Relaxed structures from a DFT study of a Si vacancy near the interface of Si4O5N2 on Si(001)

They can include metastable forms and reference structures, such as a clean host or a free molecule. Learned potentials proposed many of the starting structures, and made any amorphous part.

A periodic cell (H6N22O54Si153, charge -3, net moment 1 μB), relaxed in r2SCAN:
235
Lattice="11.5491 0 0 0 11.5491 0 -0.5436 -0.5228 28.8671" pbc="T T T"
O 10.9 7.256 0.156
O 0.42 11.299 0.314
O 3.295 11.37 0.337
Si 10.329 11.39 0.522
Si 9.316 3.826 0.573
Si 2.211 3.661 0.673
Si 4.934 11.355 0.693
Si 5.232 3.435 0.846
O 5.3 6.324 0.804
Si 4.51 7.735 0.88
Si 9.473 7.427 1.03
Si 2.243 7.793 1.234
Si 1.851 11.377 1.184
Si 9.576 1.771 1.81
Si 9.578 9.558 1.966
Si 5.5 1.587 2.108
Si 5.487 5.333 2.132
Si 1.812 5.615 2.055
Si 1.866 1.896 2.21
Si 9.389 5.488 2.242
O 5.133 8.358 2.245
Si 5.39 9.955 2.579
Si 2.022 9.642 2.728
Si 7.599 1.698 3.259
Si 11.382 1.843 3.398
Si 11.415 5.551 3.442
Si 7.619 9.649 3.36
Si 7.423 5.588 3.47
Si 11.386 9.458 3.503
Si 3.708 1.565 3.623
Si 3.64 5.551 3.591
Si 3.732 10.806 4.324
Si 7.505 3.608 4.747
Si 7.479 7.613 4.713
Si 11.368 7.494 4.815
Si 3.647 7.636 4.763
Si 7.616 11.448 4.817
Si 11.386 11.421 4.778
Si 3.693 3.568 4.872
Si 11.387 3.673 4.852
Si 1.882 11.24 5.961
Si 5.537 11.299 5.979
Si 5.558 7.498 6.119
Si 9.405 7.513 6.117
Si 1.766 3.593 6.215
Si 5.624 3.602 6.192
Si 9.426 3.664 6.159
Si 1.774 7.44 6.161
Si 9.508 11.426 6.181
Si 1.804 1.589 7.44
Si 1.727 9.415 7.445
Si 5.593 1.62 7.458
Si 1.739 5.547 7.547
Si 5.648 5.578 7.498
Si 9.422 5.6 7.52
Si 5.613 9.443 7.455
Si 9.456 9.452 7.487
Si 9.471 1.752 7.56
Si 3.691 1.678 8.846
Si -0.159 9.441 8.849
Si 3.657 9.445 8.804
Si 7.521 9.446 8.848
Si -0.109 1.679 8.857
Si 7.503 1.678 8.86
Si 3.702 5.575 8.872
Si 7.524 5.571 8.912
Si 11.362 5.564 8.902
Si -0.146 3.601 10.226
Si 3.691 3.606 10.199
Si 7.514 3.603 10.215
Si -0.159 7.538 10.227
Si 3.667 7.548 10.203
Si 7.531 7.537 10.23
Si 3.664 11.321 10.235
Si -0.162 11.333 10.271
Si 7.522 11.332 10.275
Si 9.449 3.561 11.547
Si 5.565 -0.21 11.624
Si 9.461 -0.204 11.638
Si 1.783 3.606 11.588
Si 5.598 3.629 11.58
Si 1.76 7.517 11.61
Si 5.585 7.613 11.565
Si 9.469 7.56 11.578
Si 1.773 11.332 11.65
Si 9.491 5.549 12.775
Si 5.543 5.643 12.802
Si 1.76 5.542 12.916
Si 1.752 1.712 13.028
Si 5.562 1.711 12.983
Si 9.444 1.707 13.025
Si 1.807 9.417 13.044
Si 9.451 9.448 13.043
Si 5.615 9.476 13.077
Si 7.527 5.722 13.997
Si -0.209 5.403 14.212
Si 3.699 5.635 14.275
Si -0.183 1.678 14.417
Si 7.481 1.686 14.358
Si 3.679 1.779 14.413
Si -0.149 9.382 14.377
Si 3.712 9.423 14.502
Si 7.557 9.581 14.492
Si 7.331 3.823 15.268
Si -0.128 7.323 15.507
Si 7.528 7.496 15.551
Si 3.614 3.775 15.727
Si -0.192 -0.267 15.792
Si 3.736 -0.134 15.799
Si -0.261 3.59 15.812
Si 3.729 7.437 15.846
Si 7.625 -0.058 16.038
Si 9.068 3.832 16.732
Si 5.625 4.42 16.772
Si 9.481 7.059 16.752
Si 1.683 6.848 16.903
Si 5.781 6.764 16.914
Si 1.744 0.147 17.009
Si 1.701 4.356 17.036
H 1.722 1.645 17.052
Si 5.581 -0.067 17.296
N 9.272 5.402 17.413
Si 9.681 -0.055 17.461
O 8.304 2.741 17.787
O 1.376 7.832 18.213
O 5.357 10.095 18.221
O 6.031 3.931 18.335
N 5.65 1.316 18.438
N 9.76 7.613 18.409
O 10.233 1.094 18.548
O 1.971 3.699 18.544
O 6.288 6.966 18.484
O 9.492 10.225 18.471
Si 6.895 2.583 18.596
Si 9.678 5.988 18.939
Si 1.836 -0.07 19.346
Si 9.39 8.921 19.413
O 11.104 5.42 19.471
N 3.55 -0.119 19.63
O 3.41 8.653 19.583
Si 4.422 9.927 19.557
Si 1.797 8.358 19.67
Si 4.534 1.304 19.793
Si 7.125 7.063 19.865
Si 10.861 1.304 20.042
N 1.038 1.473 19.955
Si 1.912 3.028 20.018
N 7.797 8.663 20.008
O 7.387 2.324 20.113
N 8.468 5.925 20.131
N 1.177 9.974 20.054
N 3.474 2.513 20.573
O 1.343 7.087 20.67
O 7.555 -0.298 20.803
Si 0.425 5.692 20.815
O 10.367 9.012 20.769
O 5.411 9.699 20.82
O 10.611 -0.016 20.94
O 10.138 2.487 20.902
H 6.128 6.848 20.917
O 1.309 4.284 20.973
Si 7.018 9.743 21.063
Si 7.038 1.186 21.234
Si -0.1 10.177 21.191
N 5.359 1.149 21.355
Si 8.994 5.662 21.739
N 10.734 5.886 22.033
H 2.891 0.515 22.1
Si 3.869 1.605 22.08
O 8.62 4.163 22.228
Si 9.245 2.676 22.266
O 7.986 1.657 22.458
O 8.063 6.703 22.571
O 7.332 9.287 22.6
O 0.554 10.349 22.684
Si 7.22 7.847 23.341
O 5.621 7.51 23.408
O 3.937 2.051 23.649
O 10.163 2.459 23.568
H 1.252 4.778 23.736
Si 10.951 6.202 23.719
O 10.797 7.792 24.056
Si 1.012 10.893 24.177
H 7.063 4.415 24.321
N 0.857 5.515 24.307
O 2.514 -0.052 24.396
O 3.221 8.15 24.394
O 9.636 5.58 24.459
O 0.048 0.564 24.602
Si 4.699 7.567 24.745
Si 3.586 1.059 24.941
Si 10.486 1.679 24.947
N 7.823 7.784 24.94
N 7.092 4.994 25.148
N 0.878 9.507 25.17
Si 8.37 6.116 25.329
O 4.921 0.287 25.429
O 4.586 6.06 25.369
Si 10.897 8.776 25.355
O 9.781 9.937 25.425
O 9.208 0.934 25.604
Si 2.194 8.529 25.617
N 5.364 8.63 25.917
O 11.02 2.79 25.975
Si 1.343 5.572 25.971
Si 7.051 8.855 26.084
N 7.266 10.577 26.055
O 3.043 1.977 26.155
Si 5.722 5.177 26.162
O 2.479 4.487 26.343
O 1.804 7.094 26.259
Si 8.9 11.031 26.266
Si 5.924 -0.044 26.694
O 10.857 7.908 26.708
O 2.956 9.367 26.75
N 5.1 3.705 26.773
N 8.851 6.154 26.948
Si 3.406 3.333 27.027
N -0.005 5.264 26.993
O 6.483 1.351 27.295
Si 4.46 9.148 27.288
Si -0.37 3.62 27.355
O 6.275 6.074 27.402
Si 10.442 6.505 27.428
O 7.486 8.391 27.579
O 9.263 11.015 27.838
Si 6.09 2.809 27.938
N 5.093 10.611 27.923
Si 7.617 6.795 27.98
O 0.795 2.881 28.169
O 9.926 3.57 28.331
O 7.478 3.476 28.43
O 4.455 8.043 28.445
N 3.219 3.124 28.743
H 1.078 7.629 28.806

A periodic cell (H6N22O54Si153, charge -2), relaxed in r2SCAN:
235
Lattice="11.5491 0 0 0 11.5491 0 -0.5436 -0.5228 28.8671" pbc="T T T"
O 10.9 7.257 0.158
O 0.423 11.286 0.338
O 3.297 11.367 0.352
Si 10.331 11.387 0.524
Si 9.317 3.828 0.57
Si 2.209 3.662 0.667
Si 4.938 11.358 0.693
Si 5.232 3.438 0.842
O 5.301 6.33 0.81
Si 4.512 7.741 0.886
Si 9.473 7.426 1.028
Si 2.245 7.797 1.244
Si 1.857 11.376 1.199
Si 9.577 1.773 1.809
Si 9.58 9.556 1.967
Si 5.503 1.592 2.107
Si 5.486 5.333 2.132
Si 1.809 5.615 2.053
Si 1.863 1.902 2.211
Si 9.388 5.488 2.243
O 5.131 8.362 2.257
Si 5.395 9.96 2.58
Si 2.029 9.637 2.75
Si 7.6 1.702 3.259
Si 11.38 1.849 3.399
Si 11.414 5.552 3.443
Si 7.623 9.652 3.361
Si 7.422 5.59 3.471
Si 11.384 9.461 3.511
Si 3.708 1.578 3.617
Si 3.636 5.543 3.586
Si 3.734 10.831 4.323
Si 7.505 3.611 4.747
Si 7.475 7.617 4.709
Si 11.362 7.495 4.816
Si 3.637 7.619 4.764
Si 11.383 11.428 4.78
Si 7.615 11.452 4.816
Si 3.69 3.571 4.875
Si 11.387 3.677 4.855
Si 1.88 11.249 5.96
Si 5.536 11.304 5.976
Si 5.554 7.504 6.114
Si 9.398 7.517 6.116
Si 1.763 3.597 6.218
Si 5.622 3.607 6.191
Si 9.425 3.668 6.161
Si 1.765 7.443 6.162
Si 9.505 11.433 6.184
Si 1.801 1.594 7.444
Si 1.723 9.423 7.441
Si 5.588 1.626 7.46
Si 1.736 5.552 7.55
Si 5.646 5.585 7.497
Si 9.418 5.605 7.521
Si 5.606 9.446 7.452
Si 9.452 9.456 7.488
Si 9.469 1.758 7.563
Si 3.688 1.682 8.848
Si -0.161 9.443 8.846
Si 3.651 9.45 8.8
Si 7.515 9.448 8.844
Si -0.111 1.682 8.858
Si 7.499 1.683 8.86
Si 3.701 5.582 8.871
Si 7.52 5.574 8.913
Si 11.357 5.568 8.903
Si -0.15 3.604 10.224
Si 3.69 3.613 10.196
Si 7.513 3.607 10.214
Si -0.161 7.543 10.225
Si 7.527 7.54 10.227
Si 3.664 7.556 10.201
Si 3.661 11.324 10.232
Si -0.162 11.333 10.267
Si 7.519 11.337 10.271
Si 9.447 3.559 11.546
Si 5.563 -0.206 11.622
Si 9.459 -0.202 11.633
Si 1.782 3.609 11.587
Si 5.597 3.632 11.581
Si 1.756 7.52 11.614
Si 5.583 7.617 11.568
Si 9.466 7.561 11.576
Si 1.771 11.333 11.649
Si 9.488 5.548 12.771
Si 5.541 5.647 12.804
Si 1.761 5.542 12.917
Si 1.749 1.713 13.024
Si 5.563 1.713 12.983
Si 9.444 1.706 13.021
Si 1.805 9.421 13.049
Si 9.452 9.449 13.035
Si 5.617 9.481 13.077
Si 7.528 5.722 13.993
Si -0.215 5.399 14.205
Si 3.698 5.634 14.274
Si -0.183 1.671 14.411
Si 7.482 1.683 14.354
Si 3.674 1.775 14.409
Si -0.153 9.383 14.374
Si 3.716 9.425 14.5
Si 7.56 9.584 14.484
Si 7.335 3.82 15.261
Si -0.127 7.321 15.502
Si 7.54 7.5 15.55
Si 3.611 3.773 15.724
Si -0.183 -0.269 15.792
Si 3.736 -0.134 15.799
Si -0.265 3.581 15.808
Si 3.738 7.438 15.843
Si 7.62 -0.052 16.04
Si 9.066 3.828 16.734
Si 5.625 4.416 16.77
Si 9.488 7.048 16.76
Si 5.789 6.768 16.918
Si 1.688 6.85 16.906
Si 1.747 0.142 17.013
H 1.73 1.641 17.039
Si 1.702 4.341 17.046
Si 5.577 -0.067 17.3
N 9.276 5.395 17.414
Si 9.683 -0.064 17.464
O 8.3 2.731 17.775
O 1.378 7.821 18.215
O 5.354 10.09 18.211
O 6.036 3.93 18.327
N 5.646 1.317 18.433
N 9.765 7.607 18.407
O 10.235 1.089 18.538
O 1.973 3.691 18.546
O 6.293 6.958 18.482
O 9.491 10.211 18.459
Si 6.894 2.578 18.594
Si 9.681 5.982 18.946
Si 1.837 -0.076 19.352
Si 9.391 8.914 19.414
O 11.11 5.416 19.468
N 3.552 -0.124 19.624
O 3.411 8.647 19.572
Si 4.423 9.922 19.554
Si 1.8 8.352 19.675
Si 4.533 1.3 19.796
Si 7.126 7.058 19.87
Si 10.86 1.299 20.04
N 1.037 1.467 19.951
Si 1.912 3.021 20.025
N 7.797 8.658 20.003
O 7.389 2.319 20.107
N 8.469 5.92 20.132
N 1.179 9.967 20.053
N 3.474 2.507 20.574
O 1.345 7.081 20.668
O 7.555 -0.302 20.792
Si 0.425 5.686 20.82
O 10.37 9.006 20.765
O 5.414 9.693 20.812
O 10.607 -0.026 20.927
O 10.137 2.482 20.896
H 6.122 6.842 20.915
O 1.308 4.277 20.972
Si 7.021 9.74 21.061
Si 7.042 1.181 21.231
Si -0.099 10.172 21.193
N 5.362 1.145 21.351
Si 8.993 5.659 21.745
N 10.734 5.884 22.033
H 2.897 0.508 22.099
Si 3.874 1.6 22.084
O 8.62 4.158 22.224
Si 9.247 2.672 22.265
O 7.99 1.651 22.453
O 8.06 6.704 22.566
O 7.336 9.286 22.596
O 0.555 10.353 22.682
Si 7.22 7.848 23.343
O 5.621 7.515 23.409
O 10.166 2.457 23.565
O 3.943 2.047 23.651
H 1.232 4.756 23.75
Si 10.952 6.202 23.721
O 10.8 7.791 24.058
Si 1.014 10.894 24.179
H 7.062 4.414 24.325
N 0.858 5.514 24.306
O 2.517 -0.052 24.395
O 3.223 8.156 24.396
O 9.633 5.58 24.453
O 0.05 0.565 24.602
Si 4.7 7.57 24.747
Si 3.588 1.057 24.944
Si 10.488 1.68 24.947
N 7.824 7.785 24.941
N 7.091 4.996 25.149
N 0.879 9.508 25.17
Si 8.37 6.116 25.33
O 4.922 0.286 25.434
O 4.585 6.063 25.371
Si 10.898 8.777 25.356
O 9.783 9.938 25.425
O 9.211 0.936 25.606
Si 2.195 8.532 25.618
N 5.366 8.632 25.921
O 11.019 2.795 25.973
Si 1.344 5.574 25.971
Si 7.054 8.856 26.087
N 7.269 10.578 26.061
O 3.044 1.977 26.156
Si 5.721 5.18 26.162
O 2.478 4.487 26.345
O 1.803 7.095 26.257
Si 8.904 11.032 26.267
Si 5.927 -0.043 26.696
O 10.857 7.911 26.711
N 5.1 3.707 26.773
O 2.956 9.367 26.755
N 8.852 6.154 26.949
Si 3.407 3.334 27.024
N -0.002 5.266 26.996
O 6.486 1.352 27.299
Si 4.461 9.149 27.29
Si -0.371 3.622 27.353
O 6.274 6.074 27.405
Si 10.443 6.506 27.429
O 7.489 8.391 27.582
O 9.274 11.015 27.84
Si 6.092 2.812 27.935
N 5.094 10.614 27.927
Si 7.617 6.795 27.978
O 0.791 2.878 28.169
O 9.927 3.576 28.334
O 7.477 3.478 28.435
O 4.457 8.051 28.455
N 3.218 3.125 28.743
H 1.073 7.649 28.823

A periodic cell (H6N22O54Si153, charge -1, net moment 1 μB), relaxed in r2SCAN:
235
Lattice="11.5491 0 0 0 11.5491 0 -0.5436 -0.5228 28.8671" pbc="T T T"
O 10.875 7.285 0.167
O 3.265 11.38 0.345
O 0.391 11.378 0.363
Si 10.294 11.432 0.527
Si 9.296 3.842 0.577
Si 2.196 3.555 0.725
O 5.295 6.235 0.743
Si 4.896 11.33 0.704
Si 4.502 7.644 0.817
Si 5.18 3.359 0.879
Si 9.435 7.436 1.018
Si 2.209 7.627 1.065
Si 1.834 11.386 1.199
Si 9.587 1.806 1.819
Si 9.462 9.581 1.935
Si 1.777 5.54 2.048
Si 5.48 5.3 2.111
Si 5.476 1.532 2.19
Si 9.373 5.508 2.242
O 5.12 8.245 2.203
Si 1.962 1.824 2.372
Si 1.808 9.462 2.485
Si 5.298 9.851 2.547
Si 7.615 1.738 3.252
Si 11.398 1.844 3.407
Si 11.392 5.544 3.445
Si 7.531 9.683 3.393
Si 3.629 5.606 3.536
Si 7.405 5.606 3.464
Si 11.254 9.434 3.472
Si 3.82 1.553 3.882
Si 3.422 9.903 4.179
Si 7.463 7.634 4.706
Si 11.38 11.404 4.738
Si 7.597 -0.038 4.817
Si 7.513 3.644 4.753
Si 11.326 7.491 4.806
Si 3.73 3.678 4.885
Si 11.393 3.676 4.86
Si 3.629 7.599 4.884
Si 1.923 11.155 5.829
Si 5.49 -0.011 5.91
Si 9.381 7.532 6.124
Si 9.51 -0.113 6.163
Si 1.787 3.609 6.198
Si 5.649 3.702 6.216
Si 9.435 3.685 6.162
Si 1.699 7.455 6.202
Si 5.594 7.599 6.166
Si 1.882 1.561 7.353
Si 5.574 9.613 7.394
Si 5.654 1.726 7.488
Si 9.501 1.767 7.546
Si 9.42 5.621 7.523
Si 5.652 5.66 7.528
Si 1.707 9.442 7.452
Si 9.435 9.481 7.482
Si 1.743 5.541 7.561
Si -0.051 1.675 8.799
Si 3.721 1.708 8.826
Si 3.653 9.492 8.787
Si 7.486 9.52 8.818
Si 11.368 9.475 8.846
Si 7.552 1.737 8.877
Si 3.703 5.616 8.886
Si 7.533 5.633 8.925
Si 11.361 5.592 8.9
Si -0.116 3.607 10.188
Si 3.696 3.634 10.19
Si 7.533 3.658 10.22
Si -0.153 7.571 10.22
Si 3.672 7.599 10.197
Si 7.526 7.608 10.217
Si 3.672 11.361 10.226
Si -0.148 -0.185 10.259
Si 7.531 -0.165 10.272
Si 9.479 3.594 11.529
Si 1.783 -0.187 11.644
Si 5.573 -0.177 11.618
Si 9.474 -0.167 11.627
Si 1.794 3.633 11.582
Si 5.607 3.654 11.575
Si 1.764 7.556 11.61
Si 5.59 7.649 11.566
Si 9.471 7.606 11.566
Si 9.51 5.584 12.756
Si 5.55 5.672 12.796
Si 1.772 5.571 12.909
Si 1.76 1.739 13.021
Si 5.572 1.739 12.982
Si 9.456 1.741 13.012
Si 1.816 9.452 13.049
Si 9.467 9.485 13.032
Si 5.627 9.511 13.075
Si 7.543 5.74 13.977
Si -0.201 5.431 14.201
Si 7.494 1.707 14.347
Si 3.708 5.657 14.269
Si -0.172 1.699 14.406
Si 3.684 1.799 14.408
Si -0.142 9.411 14.374
Si 3.726 9.45 14.498
Si 7.573 9.608 14.478
Si 7.348 3.843 15.253
Si -0.114 7.348 15.502
Si 7.555 7.518 15.536
Si 3.622 3.797 15.72
Si -0.177 -0.241 15.792
Si 3.743 -0.11 15.798
Si -0.253 3.607 15.803
Si 3.749 7.46 15.84
Si 7.629 -0.029 16.038
Si 9.076 3.845 16.73
Si 5.639 4.434 16.766
Si 9.498 7.065 16.756
Si 5.802 6.787 16.908
Si 1.7 6.869 16.907
Si 1.756 0.164 17.013
H 1.741 1.663 17.037
Si 1.715 4.359 17.049
Si 5.584 -0.047 17.3
N 9.289 5.412 17.407
Si 9.69 -0.044 17.468
O 8.31 2.746 17.767
O 1.385 7.833 18.215
O 5.362 10.106 18.204
O 6.051 3.946 18.32
N 5.654 1.334 18.432
N 9.768 7.622 18.401
O 10.241 1.105 18.545
O 1.986 3.702 18.545
O 6.31 6.976 18.468
O 9.492 10.225 18.453
Si 6.907 2.591 18.595
Si 9.69 5.997 18.942
Si 1.846 -0.062 19.354
Si 9.394 8.928 19.411
O 11.118 5.433 19.465
Si 4.43 9.934 19.549
N 3.561 -0.109 19.62
O 3.419 8.66 19.564
Si 1.809 8.364 19.676
Si 4.542 1.315 19.798
Si 7.134 7.068 19.864
Si 10.87 1.31 20.047
N 1.047 1.479 19.95
Si 1.922 3.033 20.027
N 7.803 8.668 20.005
O 7.405 2.322 20.104
N 8.476 5.929 20.125
N 1.188 9.98 20.051
N 3.482 2.517 20.581
O 1.35 7.094 20.67
O 7.565 -0.299 20.803
Si 0.432 5.698 20.82
O 10.377 9.015 20.757
O 5.418 9.704 20.808
O 10.619 -0.017 20.931
O 10.153 2.49 20.91
H 6.124 6.848 20.902
O 1.315 4.289 20.97
Si 7.023 9.745 21.065
Si 7.054 1.188 21.234
Si -0.092 10.177 21.19
N 5.373 1.157 21.352
Si 8.996 5.66 21.738
N 10.736 5.883 22.035
H 2.908 0.509 22.1
Si 3.883 1.602 22.089
O 8.623 4.161 22.222
Si 9.257 2.679 22.276
O 8.001 1.656 22.457
O 8.059 6.699 22.563
O 7.324 9.278 22.601
O 0.556 10.338 22.683
Si 7.212 7.836 23.339
O 5.615 7.492 23.411
O 10.169 2.472 23.586
O 3.951 2.031 23.664
Si 10.944 6.186 23.726
H 1.185 4.699 23.777
O 10.796 7.774 24.068
Si 1.009 10.88 24.178
H 7.05 4.39 24.334
N 0.839 5.478 24.323
O 2.512 -0.068 24.398
O 3.217 8.139 24.397
O 9.621 5.565 24.456
O 0.042 0.551 24.597
Si 4.692 7.548 24.745
Si 3.579 1.041 24.95
N 7.814 7.769 24.941
Si 10.492 1.672 24.954
N 7.079 4.969 25.161
N 0.871 9.496 25.175
Si 8.357 6.098 25.329
O 4.573 6.042 25.38
Si 10.892 8.762 25.362
O 9.773 9.922 25.447
O 4.905 0.27 25.468
O 9.206 0.93 25.604
Si 2.186 8.512 25.614
N 5.359 8.621 25.917
O 11.046 2.76 26.002
Si 1.325 5.548 25.984
Si 7.047 8.844 26.081
N 7.258 10.569 26.073
O 3.024 1.959 26.162
Si 5.706 5.155 26.171
O 1.792 7.071 26.246
Si 8.893 11.03 26.266
O 2.453 4.462 26.389
Si 5.917 -0.061 26.718
O 10.856 7.891 26.716
N 5.078 3.69 26.815
O 2.944 9.338 26.765
N 8.842 6.142 26.95
Si 3.386 3.303 27.044
N -0.01 5.242 27.031
O 6.475 1.331 27.336
Si 4.453 9.126 27.284
Si -0.387 3.595 27.383
O 6.262 6.061 27.404
Si 10.43 6.492 27.437
O 7.475 8.38 27.581
O 9.252 11.034 27.845
Si 6.058 2.782 27.971
Si 7.602 6.783 27.966
N 5.081 10.585 27.957
O 0.705 2.816 28.273
O 9.857 3.585 28.294
O 4.455 8.01 28.436
O 7.414 3.478 28.505
H 1.113 7.419 28.604
N 3.18 3.052 28.763

A periodic cell (H6N22O54Si153, charge -1, net moment 1 μB), relaxed in r2SCAN:
235
Lattice="11.5491 0 0 0 11.5491 0 -0.5436 -0.5228 28.8671" pbc="T T T"
O 10.922 7.256 0.16
O 0.43 11.306 0.4
O 3.291 11.339 0.379
Si 10.331 11.401 0.535
Si 9.287 3.83 0.558
Si 2.169 3.648 0.709
O 5.16 6.121 0.663
Si 4.928 11.29 0.718
Si 4.548 7.616 0.767
Si 5.13 3.281 0.9
Si 9.492 7.433 1.02
Si 2.287 7.791 1.213
Si 1.868 11.415 1.236
Si 9.515 1.781 1.799
Si 9.617 9.556 1.965
Si 5.457 5.262 2.069
Si 1.798 5.643 2.057
O 5.4 8.142 2.051
Si 9.405 5.496 2.228
Si 5.334 1.477 2.288
Si 1.83 1.918 2.294
Si 5.505 9.745 2.446
Si 2.012 9.623 2.707
Si 7.527 1.695 3.263
Si 11.303 1.885 3.39
Si 7.407 5.578 3.413
Si 11.41 5.586 3.449
Si 7.677 9.627 3.369
Si 3.654 5.631 3.539
Si 11.39 9.491 3.543
Si 3.513 1.606 3.888
Si 3.887 9.951 4.244
Si 7.482 3.622 4.728
Si 7.523 7.586 4.695
Si 11.375 -0.058 4.775
Si 11.382 7.523 4.824
Si 7.605 11.439 4.801
Si 3.658 3.713 4.906
Si 11.366 3.714 4.856
Si 3.752 7.624 4.894
Si 1.945 -0.049 5.828
Si 5.506 11.196 5.903
Si 9.427 7.529 6.128
Si 9.494 -0.101 6.18
Si 5.611 3.609 6.182
Si 1.733 3.708 6.237
Si 9.401 3.696 6.151
Si 5.678 7.482 6.196
Si 1.775 7.567 6.18
Si 5.529 1.584 7.385
Si 1.78 9.605 7.363
Si 1.764 1.7 7.45
Si 9.442 1.783 7.548
Si 5.661 5.549 7.539
Si 9.423 5.622 7.525
Si 5.653 9.446 7.489
Si 9.473 9.481 7.486
Si 1.747 5.653 7.561
Si 3.67 1.708 8.828
Si 7.457 1.681 8.815
Si -0.113 9.516 8.804
Si 3.665 9.489 8.785
Si -0.142 1.736 8.856
Si 3.704 5.612 8.888
Si 7.538 5.594 8.931
Si 11.363 5.631 8.902
Si 7.557 9.475 8.869
Si 3.692 3.632 10.194
Si 7.498 3.607 10.194
Si -0.146 3.656 10.217
Si -0.144 7.612 10.205
Si 3.665 7.597 10.196
Si 7.536 7.564 10.24
Si 3.668 11.357 10.224
Si -0.157 -0.17 10.256
Si 7.523 -0.179 10.272
Si 9.441 3.59 11.528
Si 1.776 -0.189 11.64
Si 5.566 -0.177 11.619
Si 9.467 -0.168 11.627
Si 1.783 3.629 11.584
Si 5.597 3.657 11.579
Si 1.759 7.55 11.61
Si 9.483 7.603 11.569
Si 5.584 7.651 11.566
Si 9.491 5.581 12.756
Si 5.541 5.675 12.798
Si 1.764 5.566 12.911
Si 1.755 1.734 13.021
Si 5.568 1.739 12.982
Si 9.454 1.739 13.012
Si 1.808 9.449 13.045
Si 9.454 9.483 13.031
Si 5.619 9.51 13.076
Si 7.532 5.753 13.984
Si -0.214 5.414 14.196
Si 7.49 1.709 14.346
Si 3.699 5.655 14.27
Si -0.177 1.692 14.407
Si 3.679 1.796 14.406
Si -0.151 9.404 14.37
Si 3.717 9.447 14.497
Si 7.563 9.61 14.481
Si 7.343 3.847 15.251
Si -0.126 7.337 15.494
Si 7.543 7.524 15.547
Si 3.618 3.793 15.72
Si -0.183 -0.25 15.79
Si 3.738 -0.113 15.795
Si -0.259 3.599 15.803
Si 3.74 7.457 15.84
Si 7.624 -0.028 16.036
Si 9.07 3.842 16.729
Si 5.633 4.432 16.766
Si 9.491 7.062 16.758
Si 5.792 6.785 16.915
Si 1.689 6.863 16.9
Si 1.75 0.161 17.009
H 1.732 1.66 17.03
Si 1.709 4.354 17.047
Si 5.579 -0.051 17.297
N 9.282 5.408 17.407
Si 9.683 -0.051 17.467
O 8.304 2.741 17.762
O 1.373 7.827 18.207
O 5.358 10.102 18.2
O 6.047 3.941 18.319
N 5.648 1.33 18.428
N 9.765 7.617 18.403
O 10.237 1.097 18.542
O 1.982 3.699 18.543
O 6.298 6.969 18.477
O 9.48 10.22 18.453
Si 6.902 2.585 18.591
Si 9.687 5.992 18.942
Si 1.842 -0.066 19.348
Si 9.389 8.923 19.413
O 11.114 5.426 19.464
Si 4.425 9.929 19.543
N 3.557 -0.115 19.616
O 3.412 8.654 19.552
Si 1.802 8.359 19.667
Si 4.537 1.309 19.795
N 1.043 1.475 19.946
Si 7.13 7.059 19.869
Si 10.867 1.304 20.043
Si 1.919 3.029 20.025
N 7.799 8.659 20.008
N 1.182 9.975 20.041
O 7.401 2.312 20.1
N 8.474 5.922 20.127
N 3.478 2.513 20.578
O 1.346 7.09 20.663
O 7.559 -0.309 20.805
Si 0.43 5.693 20.817
O 10.374 9.012 20.757
O 5.411 9.695 20.803
O 10.618 -0.02 20.932
O 10.147 2.485 20.901
H 6.124 6.839 20.911
O 1.314 4.286 20.968
Si 7.015 9.736 21.066
Si 7.049 1.179 21.231
Si -0.092 10.173 21.186
N 5.368 1.15 21.348
Si 8.998 5.652 21.739
N 10.738 5.877 22.036
H 2.901 0.509 22.099
Si 3.881 1.599 22.087
O 8.624 4.154 22.223
Si 9.254 2.671 22.269
O 7.996 1.649 22.453
O 8.064 6.691 22.568
O 7.308 9.267 22.602
O 0.57 10.331 22.673
Si 7.21 7.824 23.341
O 5.618 7.458 23.415
O 10.168 2.455 23.574
O 3.957 2.028 23.661
H 1.261 4.773 23.749
Si 10.946 6.183 23.727
O 10.786 7.772 24.063
Si 1.024 10.871 24.169
N 0.851 5.496 24.326
O 2.527 -0.074 24.397
H 7.043 4.387 24.365
O 3.219 8.106 24.405
O 9.627 5.559 24.464
O 0.054 0.54 24.583
Si 4.702 7.535 24.753
Si 10.508 1.665 24.942
N 7.819 7.766 24.942
Si 3.589 1.04 24.95
N 7.087 4.963 25.194
N 0.88 9.485 25.16
Si 8.364 6.097 25.337
O 4.591 6.043 25.42
Si 10.897 8.763 25.352
O 9.78 9.924 25.432
O 4.922 0.281 25.472
O 9.232 0.931 25.62
Si 2.191 8.504 25.618
N 5.371 8.64 25.892
O -0.47 2.762 25.97
Si 1.333 5.554 25.989
Si 7.057 8.85 26.077
N 7.278 10.575 26.081
O 3.03 1.959 26.16
Si 5.721 5.152 26.214
O 1.802 7.075 26.283
Si 8.917 11.027 26.273
O 2.458 4.465 26.395
Si 5.933 -0.058 26.722
O 10.867 7.904 26.714
O 2.953 9.367 26.74
N 5.077 3.686 26.849
N -0.02 5.245 27.007
N 8.853 6.159 26.955
Si 3.383 3.3 27.051
O 6.497 1.329 27.348
Si -0.417 3.604 27.348
Si 4.458 9.132 27.259
O 6.286 6.055 27.446
Si 10.445 6.503 27.427
O 7.473 8.391 27.583
O 9.305 11.004 27.846
Si 6.037 2.76 28.003
Si 7.626 6.802 27.981
N 5.091 10.581 27.953
O 9.792 3.53 28.21
O 0.673 2.876 28.274
O 4.44 7.956 28.348
O 7.359 3.498 28.564
N 3.153 3.032 28.764
H 1.104 7.698 28.816
